Relaxed crystal structures

TmNi2B2C (I4/mmm), relaxed in r2SCAN:
{"group": "I4/mmm", "cell": {"a": 3.462, "c": 10.502}, "sites": [["Tm", "2a", 0, 0, 0], ["Ni", "4d", 0, 0.5, 0.25], ["B", "4e", 0, 0, 0.3585], ["C", "2b", 0, 0, 0.5]]}

TmNiBC (P4/nmm), relaxed in r2SCAN:
{"group": "P4/nmm", "origin": 2, "cell": {"a": 3.515, "c": 7.499}, "sites": [["Ni", "2a", 0.75, 0.25, 0], ["B", "2c", 0.25, 0.25, 0.1473], ["C", "2c", 0.25, 0.25, 0.3461], ["Tm", "2c", 0.25, 0.25, 0.6628]]}

TmNiBN (P4/nmm), relaxed in r2SCAN:
{"group": "P4/nmm", "origin": 2, "cell": {"a": 3.419, "c": 7.459}, "sites": [["Ni", "2a", 0.75, 0.25, 0], ["B", "2c", 0.25, 0.25, 0.1637], ["N", "2c", 0.25, 0.25, 0.3601], ["Tm", "2c", 0.25, 0.25, 0.6673]]}

Tm2BC2 (I4/mmm), relaxed in r2SCAN:
{"group": "I4/mmm", "cell": {"a": 3.535, "c": 10.909}, "sites": [["B", "2a", 0, 0, 0], ["C", "4e", 0, 0, 0.1365], ["Tm", "4e", 0, 0, 0.3504]]}

CaTmBC2 (I4mm), relaxed in r2SCAN:
{"group": "I4mm", "cell": {"a": 3.61, "c": 11.08}, "sites": [["B", "2a", 0, 0, 0], ["C", "2a", 0, 0, 0.1303], ["Tm", "2a", 0, 0, 0.3359], ["Ca", "2a", 0, 0, 0.6343], ["C", "2a", 0, 0, 0.8674]]}

Tm3B2N4 (Immm), relaxed in r2SCAN:
{"group": "Immm", "cell": {"a": 3.287, "b": 5.977, "c": 10.339}, "sites": [["Tm", "2c", 0.5, 0.5, 0], ["Tm", "4j", 0.5, 0, 0.2015], ["B", "4g", 0, 0.1436, 0], ["N", "8l", 0, 0.2616, 0.1239]]}

Tm2BCN (I4mm), relaxed in r2SCAN:
{"group": "I4mm", "cell": {"a": 3.464, "c": 10.799}, "sites": [["B", "2a", 0, 0, 0], ["C", "2a", 0, 0, 0.1394], ["Tm", "2a", 0, 0, 0.353], ["Tm", "2a", 0, 0, 0.6496], ["N", "2a", 0, 0, 0.8642]]}

TmScBC2 (I4mm), relaxed in r2SCAN:
{"group": "I4mm", "cell": {"a": 3.45, "c": 10.777}, "sites": [["B", "2a", 0, 0, 0], ["C", "2a", 0, 0, 0.1375], ["Sc", "2a", 0, 0, 0.3445], ["Tm", "2a", 0, 0, 0.6473], ["C", "2a", 0, 0, 0.8627]]}

TmYBC2 (I4mm), relaxed in r2SCAN:
{"group": "I4mm", "cell": {"a": 3.578, "c": 10.98}, "sites": [["B", "2a", 0, 0, 0], ["C", "2a", 0, 0, 0.1355], ["Tm", "2a", 0, 0, 0.3479], ["Y", "2a", 0, 0, 0.6467], ["C", "2a", 0, 0, 0.8644]]}

SmTmBC2 (I4mm), relaxed in r2SCAN:
{"group": "I4mm", "cell": {"a": 3.655, "c": 10.946}, "sites": [["B", "2a", 0, 0, 0], ["C", "2a", 0, 0, 0.1351], ["Tm", "2a", 0, 0, 0.346], ["Sm", "2a", 0, 0, 0.6425], ["C", "2a", 0, 0, 0.8643]]}
